Relaxed crystal structures

Pd5Cu3 (Im-3m), relaxed in r2SCAN:
{"group": "Im-3m", "cell": {"a": 6.039}, "sites": [["Pd", "2a", 0, 0, 0], ["Cu", "6b", 0, 0.5, 0.5], ["Pd", "8c", 0.25, 0.25, 0.25]]}

MnPd4Cu3 (Im-3m), relaxed in r2SCAN:
{"group": "Im-3m", "cell": {"a": 6.018}, "sites": [["Mn", "2a", 0, 0, 0], ["Cu", "6b", 0, 0.5, 0.5], ["Pd", "8c", 0.25, 0.25, 0.25]]}

Pd2Cu (Immm), relaxed in r2SCAN:
{"group": "Immm", "cell": {"a": 2.717, "b": 8.222, "c": 3.734}, "sites": [["Cu", "2a", 0, 0, 0], ["Pd", "4g", 0, 0.3383, 0]]}

RhPd3Cu4 (Im-3m), relaxed in r2SCAN:
{"group": "Im-3m", "cell": {"a": 5.94}, "sites": [["Rh", "2a", 0, 0, 0], ["Pd", "6b", 0, 0.5, 0.5], ["Cu", "8c", 0.25, 0.25, 0.25]]}

PdPtCu2 (Fm-3m), relaxed in r2SCAN:
{"group": "Fm-3m", "cell": {"a": 5.971}, "sites": [["Pd", "4a", 0, 0, 0], ["Pt", "4b", 0.5, 0.5, 0.5], ["Cu", "8c", 0.25, 0.25, 0.25]]}

Pd9Cu7 (Pm-3m), relaxed in r2SCAN:
{"group": "Pm-3m", "cell": {"a": 5.999}, "sites": [["Pd", "1a", 0, 0, 0], ["Cu", "1b", 0.5, 0.5, 0.5], ["Cu", "3c", 0, 0.5, 0.5], ["Cu", "3d", 0.5, 0, 0], ["Pd", "8g", 0.2547, 0.2547, 0.2547]]}
